Relaxed point defects in ZrHf2N4 (C2/m)

Each is one defect in a periodic cell, named by the atoms that it adds and removes. Nearby atoms may have rearranged, and its site needn't be the most stable one. Unless it was free, the lattice is the bulk crystal's, which may come from another functional.

One N vacancy (Hf20N39Zr10), relaxed in r2SCAN:
69
Lattice="-4.1013 8.0436 -5.2423 0 -16.0873 0 -10.6524 0 0.503" pbc="T T T"
N -5.981 -6.433 -4.301
N -5.968 -3.216 -4.305
N -5.971 0 -4.319
N -5.968 3.216 -4.305
N -5.981 6.433 -4.301
N -11.292 -4.843 -4.048
N -11.268 -1.604 -4.046
N -11.268 1.604 -4.046
N -11.292 4.843 -4.048
Hf -7.306 -8.044 -3.858
Hf -7.298 -4.828 -3.858
Hf -7.296 -1.617 -3.881
Hf -7.296 1.617 -3.881
Hf -7.298 4.828 -3.858
Hf -12.679 -9.709 -3.585
Hf -12.679 -6.378 -3.585
Hf -12.621 -3.206 -3.612
Hf -12.611 0 -3.581
Hf -12.621 3.206 -3.612
N -3.299 -8.044 -3.172
N -3.295 -4.846 -3.196
N -3.287 -1.614 -3.176
N -3.287 1.614 -3.176
N -3.295 4.846 -3.196
N -8.634 -9.634 -2.91
N -8.634 -6.454 -2.91
N -8.627 -3.22 -2.907
N -8.597 0 -2.873
N -8.627 3.22 -2.907
Zr -4.737 -9.635 -2.505
Zr -4.737 -6.452 -2.505
Zr -4.739 -3.224 -2.505
Zr -4.738 0 -2.519
Zr -4.739 3.224 -2.505
Zr -10.059 -11.251 -2.252
Zr -10.059 -4.836 -2.252
Zr -10.075 -1.63 -2.228
Zr -10.075 1.63 -2.228
Zr -9.992 -8.044 -2.124
N -6.188 -11.266 -1.829
N -6.187 -8.044 -1.822
N -6.188 -4.821 -1.829
N -6.168 -1.607 -1.837
N -6.168 1.607 -1.837
N -11.495 -12.869 -1.577
N -11.504 -9.633 -1.626
N -11.504 -6.454 -1.626
N -11.495 -3.218 -1.577
N -11.504 0 -1.573
Hf -2.182 -8.044 -1.169
Hf -2.175 -11.266 -1.138
Hf -2.175 -4.821 -1.138
Hf -2.187 -1.605 -1.139
Hf -2.187 1.605 -1.139
Hf -7.539 0 -1.019
Hf -7.488 -12.877 -0.886
Hf -7.463 -9.667 -0.882
Hf -7.463 -6.421 -0.882
Hf -7.488 -3.21 -0.886
N -3.504 -12.858 -0.707
N -3.506 -9.658 -0.706
N -3.506 -6.429 -0.706
N -3.504 -3.23 -0.707
N -3.512 0 -0.703
N -8.798 -14.507 -0.424
N -8.825 -11.254 -0.444
N -8.848 -8.044 -0.424
N -8.825 -4.834 -0.444
N -8.798 -1.581 -0.424
